Relaxed structures: P4/mmm MnGa(001) on Pnma LaScO3(001)

6 cells of MnGa(001) on 1 of LaScO3(001), with [100] along [100]; the film is strained by +4.6% and −2.6% in the plane and −1.1% along its normal. The learned potential PET-MAD placed the film on the substrate, for up to three pairs of terminations. DFT then relaxed up to 6 Å on each side of the interface, with the rest of the substrate held and the rest of the film rigid, and the same atoms of each slab alone.

The interface (24 Ga, 14 La, 24 Mn, 42 O and 14 Sc atoms), relaxed in r2SCAN+rVV10:
118
Lattice="5.7861 0 0 0 8.0829 0 0 0 48" pbc="T T F"
O 2.027 0.126 7.461
O 2.025 3.919 7.457
O 0.11 6.065 7.902
La 2.761 6.067 8.2
La 3.05 2.028 8.274
Sc 0.2 4.091 8.358
Sc 0.201 8.038 8.359
O 5.535 2.023 8.5
O 4.121 4.442 9.466
O 4.125 7.679 9.469
O 1.122 4.363 10.093
O 1.125 7.756 10.09
O 2.673 2.022 10.57
La 5.508 6.062 11.044
Sc 2.917 4.045 11.13
Sc 2.918 8.081 11.13
La 0.252 2.023 11.194
O 3.098 6.063 11.689
O 4.594 0.462 12.303
O 4.593 3.58 12.303
O 1.713 0.427 12.804
O 1.713 3.614 12.804
O 0.188 6.062 13.397
La 3.147 2.021 13.898
Sc 0 0 13.961
Sc 0 4.041 13.961
La 2.639 6.062 14.023
O 5.598 2.021 14.525
O 4.073 4.469 15.117
O 4.073 7.655 15.117
O 1.18 4.469 15.64
O 1.18 7.655 15.64
O 2.705 2.021 16.233
La 5.532 6.062 16.735
Sc 2.893 0 16.797
Sc 2.893 4.041 16.797
La 0.254 2.021 16.859
O 3.081 6.062 17.361
O 4.606 0.427 17.954
O 4.606 3.614 17.954
O 1.713 0.427 18.476
O 1.713 3.614 18.476
O 0.188 6.062 19.069
Sc 0 0 19.633
La 3.147 2.021 19.571
Sc 0 4.041 19.633
La 2.639 6.062 19.695
O 5.598 2.021 20.197
O 4.073 4.469 20.79
O 4.073 7.655 20.79
O 1.182 4.469 21.299
O 1.193 7.652 21.289
O 2.696 2.021 21.944
La 5.56 6.08 22.435
La 0.22 2.039 22.526
Sc 2.884 4.045 22.463
Sc 2.895 8.077 22.454
O 3.107 6.061 22.992
O 4.643 0.426 23.574
O 4.558 3.585 23.68
O 1.655 0.296 24.115
O 1.643 3.734 24.125
O 0.12 6.043 24.812
La 2.913 1.987 25.215
Sc 5.701 0.001 25.317
La 2.624 6.019 25.306
Sc 5.672 4.022 25.357
O 0.269 2.028 25.9
O 3.839 7.916 26.09
O 3.885 4.111 26.437
Mn 0.918 2.451 27.815
Mn 3.789 7.951 28.015
Mn 3.794 2.625 28.148
Mn 3.95 5.189 28.149
Mn 1.032 5.241 28.211
Mn 1.003 7.865 28.302
Ga 5.289 1.193 29.844
Ga 2.42 1.201 29.889
Ga 5.365 3.841 29.897
Ga 2.379 3.854 29.912
Ga 2.493 6.557 29.931
Ga 5.274 6.568 29.91
Mn 0.969 2.508 31.724
Mn 3.869 2.52 31.665
Mn 0.981 5.209 31.69
Mn 3.881 5.204 31.692
Mn 0.971 7.913 31.672
Mn 3.876 7.917 31.713
Ga 2.425 1.169 33.481
Ga 5.318 1.169 33.481
Ga 2.425 3.863 33.481
Ga 5.318 3.863 33.481
Ga 2.425 6.558 33.481
Ga 5.318 6.558 33.481
Mn 0.978 2.516 35.281
Mn 3.871 2.516 35.281
Mn 0.978 5.21 35.281
Mn 3.871 5.21 35.281
Mn 0.978 7.905 35.281
Mn 3.871 7.905 35.281
Ga 2.425 1.169 37.082
Ga 5.318 1.169 37.082
Ga 2.425 3.863 37.082
Ga 5.318 3.863 37.082
Ga 2.425 6.558 37.082
Ga 5.318 6.558 37.082
Mn 0.978 2.516 38.883
Mn 3.871 2.516 38.883
Mn 0.978 5.21 38.883
Mn 3.871 5.21 38.883
Mn 0.978 7.905 38.883
Mn 3.871 7.905 38.883
Ga 2.425 1.169 40.684
Ga 5.318 1.169 40.684
Ga 2.425 3.863 40.684
Ga 5.318 3.863 40.684
Ga 2.425 6.558 40.684
Ga 5.318 6.558 40.684

The strained slab of P4/mmm MnGa(001) alone (24 Ga and 24 Mn atoms), relaxed in r2SCAN+rVV10:
48
Lattice="5.7861 0 0 0 8.0829 0 0 0 25.92" pbc="T T F"
Mn 1.105 0.652 6.683
Mn 3.998 0.652 6.683
Mn 1.105 3.346 6.683
Mn 3.998 3.346 6.683
Mn 1.105 6.041 6.683
Mn 3.998 6.041 6.683
Ga 2.551 1.999 8.468
Ga 5.444 1.999 8.468
Ga 2.551 4.693 8.468
Ga 5.444 4.693 8.468
Ga 2.551 7.388 8.468
Ga 5.444 7.388 8.468
Mn 1.105 0.652 10.258
Mn 3.998 0.652 10.258
Mn 1.105 3.346 10.258
Mn 3.998 3.346 10.258
Mn 1.105 6.041 10.258
Mn 3.998 6.041 10.258
Ga 2.551 1.999 12.06
Ga 5.444 1.999 12.06
Ga 2.551 4.693 12.06
Ga 5.444 4.693 12.06
Ga 2.551 7.388 12.06
Ga 5.444 7.388 12.06
Mn 1.105 0.652 13.86
Mn 3.998 0.652 13.86
Mn 1.105 3.346 13.86
Mn 3.998 3.346 13.86
Mn 1.105 6.041 13.86
Mn 3.998 6.041 13.86
Ga 2.551 1.999 15.661
Ga 5.444 1.999 15.661
Ga 2.551 4.693 15.661
Ga 5.444 4.693 15.661
Ga 2.551 7.388 15.661
Ga 5.444 7.388 15.661
Mn 1.105 0.652 17.462
Mn 3.998 0.652 17.462
Mn 1.105 3.346 17.462
Mn 3.998 3.346 17.462
Mn 1.105 6.041 17.462
Mn 3.998 6.041 17.462
Ga 2.551 1.999 19.262
Ga 5.444 1.999 19.262
Ga 2.551 4.693 19.262
Ga 5.444 4.693 19.262
Ga 2.551 7.388 19.262
Ga 5.444 7.388 19.262

The interface (24 Ga, 14 La, 24 Mn, 42 O and 14 Sc atoms), relaxed in r2SCAN+rVV10:
118
Lattice="5.7861 0 0 0 8.0829 0 0 0 48" pbc="T T F"
O 3.635 0.083 7.359
O 1.977 3.937 7.427
O 0.246 6.12 7.87
La 3.037 2.162 8.318
Sc 0.191 4.121 8.345
La 2.69 6.165 8.27
Sc 5.449 8.001 8.317
O 5.593 2.027 8.599
O 4.074 4.418 9.393
O 4.284 7.495 9.802
O 1.315 7.734 9.843
O 1.11 4.314 10.101
O 2.726 2.021 10.629
La 5.61 6.052 11.104
La 0.249 2.026 11.182
Sc 2.928 4.052 11.166
Sc 2.899 8.072 11.188
O 3.047 6.041 11.749
O 4.627 3.619 12.296
O 4.588 0.496 12.377
O 1.713 0.427 12.839
O 1.713 3.614 12.839
O 0.188 6.062 13.432
La 3.147 2.021 13.934
Sc 0 0 13.996
Sc 0 4.041 13.996
La 2.639 6.062 14.058
O 5.598 2.021 14.56
O 4.073 4.469 15.153
O 4.073 7.655 15.153
O 1.18 4.469 15.675
O 1.18 7.655 15.675
O 2.705 2.021 16.268
Sc 2.893 0 16.832
Sc 2.893 4.041 16.832
La 5.532 6.062 16.77
La 0.254 2.021 16.895
O 3.081 6.062 17.396
O 4.606 0.427 17.989
O 4.606 3.614 17.989
O 1.713 0.427 18.512
O 1.713 3.614 18.512
O 0.188 6.062 19.104
La 3.147 2.021 19.606
Sc 0 0 19.668
Sc 0 4.041 19.668
La 2.639 6.062 19.731
O 5.598 2.021 20.233
O 4.073 4.469 20.825
O 4.073 7.655 20.825
O 1.187 7.624 21.297
O 1.164 4.448 21.355
O 2.744 2.029 21.942
Sc 2.859 0.01 22.477
Sc 2.867 4.041 22.496
La 5.551 6.063 22.453
La 0.173 2.012 22.579
O 3.046 6.059 23.015
O 4.575 3.628 23.687
O 4.427 0.337 23.873
O 1.501 0.51 23.939
O 1.633 3.628 24.179
O 5.699 6.068 24.84
La 3.107 2.034 25.24
Sc 0.196 0.02 25.415
Sc 5.78 4.029 25.365
La 3.128 6.173 25.358
O 5.458 1.948 25.937
O 3.929 4.268 26.407
O 1.976 0.007 26.523
Mn 4.936 1.55 27.912
Mn 2.126 4.159 27.94
Mn 1.99 1.432 28.114
Mn 4.936 4.293 28.148
Mn 1.87 6.906 28.164
Mn 4.846 6.938 28.275
Ga 0.586 2.88 29.822
Ga 3.459 2.864 29.838
Ga 0.509 0.221 29.923
Ga 3.452 0.215 29.898
Ga 0.584 5.542 29.901
Ga 3.385 5.556 29.897
Mn 4.9 4.225 31.635
Mn 1.995 1.546 31.658
Mn 4.885 1.55 31.695
Mn 2.004 4.222 31.713
Mn 1.984 6.927 31.673
Mn 4.877 6.924 31.679
Ga 0.547 0.19 33.468
Ga 3.44 0.19 33.468
Ga 0.547 2.885 33.468
Ga 3.44 2.885 33.468
Ga 0.547 5.579 33.468
Ga 3.44 5.579 33.468
Mn 1.994 1.538 35.269
Mn 4.887 1.538 35.269
Mn 1.994 4.232 35.269
Mn 4.887 4.232 35.269
Mn 1.994 6.926 35.269
Mn 4.887 6.926 35.269
Ga 0.547 0.19 37.069
Ga 3.44 0.19 37.069
Ga 0.547 2.885 37.069
Ga 3.44 2.885 37.069
Ga 0.547 5.579 37.069
Ga 3.44 5.579 37.069
Mn 1.994 1.538 38.87
Mn 4.887 1.538 38.87
Mn 1.994 4.232 38.87
Mn 4.887 4.232 38.87
Mn 1.994 6.926 38.87
Mn 4.887 6.926 38.87
Ga 0.547 0.19 40.671
Ga 3.44 0.19 40.671
Ga 0.547 2.885 40.671
Ga 3.44 2.885 40.671
Ga 0.547 5.579 40.671
Ga 3.44 5.579 40.671

The interface (24 Ga, 14 La, 24 Mn, 42 O and 14 Sc atoms), relaxed in r2SCAN+rVV10:
118
Lattice="5.7861 0 0 0 8.0829 0 0 0 48" pbc="T T F"
O 2.027 0.126 7.368
O 2.025 3.919 7.364
O 0.11 6.065 7.809
La 2.761 6.067 8.107
La 3.05 2.028 8.181
Sc 0.2 4.091 8.265
Sc 0.201 8.038 8.266
O 5.535 2.023 8.407
O 4.121 4.442 9.373
O 4.125 7.679 9.376
O 1.122 4.363 10
O 1.125 7.756 9.997
O 2.673 2.022 10.477
Sc 2.917 4.045 11.037
La 5.508 6.062 10.951
Sc 2.918 8.081 11.037
La 0.252 2.023 11.101
O 3.098 6.063 11.596
O 4.594 0.462 12.21
O 4.593 3.58 12.21
O 1.713 0.427 12.711
O 1.713 3.614 12.711
O 0.188 6.062 13.304
La 3.147 2.021 13.806
Sc 0 0 13.868
Sc 0 4.041 13.868
La 2.639 6.062 13.93
O 5.598 2.021 14.432
O 4.073 4.469 15.024
O 4.073 7.655 15.024
O 1.18 4.469 15.547
O 1.18 7.655 15.547
O 2.705 2.021 16.14
La 5.532 6.062 16.642
Sc 2.893 0 16.704
Sc 2.893 4.041 16.704
La 0.254 2.021 16.766
O 3.081 6.062 17.268
O 4.606 0.427 17.861
O 4.606 3.614 17.861
O 1.713 0.427 18.383
O 1.713 3.614 18.383
O 0.188 6.062 18.976
Sc 0 0 19.54
La 3.147 2.021 19.478
Sc 0 4.041 19.54
La 2.639 6.062 19.602
O 5.598 2.021 20.104
O 4.073 4.469 20.697
O 4.073 7.655 20.697
O 1.191 4.435 21.214
O 1.191 7.689 21.214
O 2.732 2.02 21.866
La 5.531 6.061 22.301
Sc 2.902 0.001 22.362
Sc 2.902 4.039 22.361
La 0.257 2.02 22.462
O 3.037 6.061 22.86
O 4.697 0.258 23.43
O 4.697 3.781 23.429
O 1.798 0.374 24.131
O 1.798 3.664 24.131
O 0.266 6.061 24.671
Sc 5.77 0.007 25.149
Sc 5.77 4.032 25.149
La 2.689 6.06 25.158
La 3.142 2.019 25.263
O 5.529 2.019 25.365
O 4.008 4.355 26.201
O 4.008 7.765 26.202
Ga 1.204 4.661 27.96
Ga 1.204 7.453 27.96
Ga 1.252 2.015 28.096
Ga 4.123 4.633 28.07
Ga 4.123 7.482 28.07
Ga 4.087 2.016 28.425
Mn 2.642 6.057 29.724
Mn 5.555 6.057 29.764
Mn 2.613 0.623 29.918
Mn 5.611 0.643 29.873
Mn 2.612 3.408 29.917
Mn 5.611 3.388 29.873
Ga 1.208 2.015 31.649
Ga 4.112 2.015 31.597
Ga 1.208 4.741 31.629
Ga 4.114 4.732 31.603
Ga 1.208 7.373 31.629
Ga 4.114 7.382 31.603
Mn 2.661 0.668 33.409
Mn 5.554 0.668 33.409
Mn 2.661 3.362 33.409
Mn 5.554 3.362 33.409
Mn 2.661 6.057 33.409
Mn 5.554 6.057 33.409
Ga 1.214 2.015 35.209
Ga 4.107 2.015 35.209
Ga 1.214 4.71 35.209
Ga 4.107 4.71 35.209
Ga 1.214 7.404 35.209
Ga 4.107 7.404 35.209
Mn 2.661 0.668 37.01
Mn 5.554 0.668 37.01
Mn 2.661 3.362 37.01
Mn 5.554 3.362 37.01
Mn 2.661 6.057 37.01
Mn 5.554 6.057 37.01
Ga 1.214 2.015 38.811
Ga 4.107 2.015 38.811
Ga 1.214 4.71 38.811
Ga 4.107 4.71 38.811
Ga 1.214 7.404 38.811
Ga 4.107 7.404 38.811
Mn 2.661 0.668 40.611
Mn 5.554 0.668 40.611
Mn 2.661 3.362 40.611
Mn 5.554 3.362 40.611
Mn 2.661 6.057 40.611
Mn 5.554 6.057 40.611

The strained slab of P4/mmm MnGa(001) alone (24 Ga and 24 Mn atoms), relaxed in r2SCAN+rVV10:
48
Lattice="5.7861 0 0 0 8.0829 0 0 0 25.92" pbc="T T F"
Ga 1.239 2.014 6.658
Ga 4.132 2.014 6.658
Ga 1.239 4.708 6.658
Ga 4.132 4.708 6.658
Ga 1.239 7.403 6.658
Ga 4.132 7.403 6.658
Mn 2.685 0.667 8.458
Mn 5.578 0.667 8.458
Mn 2.685 3.361 8.458
Mn 5.578 3.361 8.458
Mn 2.685 6.056 8.458
Mn 5.578 6.056 8.458
Ga 1.239 2.014 10.259
Ga 4.132 2.014 10.259
Ga 1.239 4.708 10.259
Ga 4.132 4.708 10.259
Ga 1.239 7.403 10.259
Ga 4.132 7.403 10.259
Mn 2.685 0.667 12.06
Mn 5.578 0.667 12.06
Mn 2.685 3.361 12.06
Mn 5.578 3.361 12.06
Mn 2.685 6.056 12.06
Mn 5.578 6.056 12.06
Ga 1.239 2.014 13.86
Ga 4.132 2.014 13.86
Ga 1.239 4.708 13.86
Ga 4.132 4.708 13.86
Ga 1.239 7.403 13.86
Ga 4.132 7.403 13.86
Mn 2.685 0.667 15.661
Mn 5.578 0.667 15.661
Mn 2.685 3.361 15.661
Mn 5.578 3.361 15.661
Mn 2.685 6.056 15.661
Mn 5.578 6.056 15.661
Ga 1.239 2.014 17.462
Ga 4.132 2.014 17.462
Ga 1.239 4.708 17.462
Ga 4.132 4.708 17.462
Ga 1.239 7.403 17.462
Ga 4.132 7.403 17.462
Mn 2.685 0.667 19.262
Mn 5.578 0.667 19.262
Mn 2.685 3.361 19.262
Mn 5.578 3.361 19.262
Mn 2.685 6.056 19.262
Mn 5.578 6.056 19.262
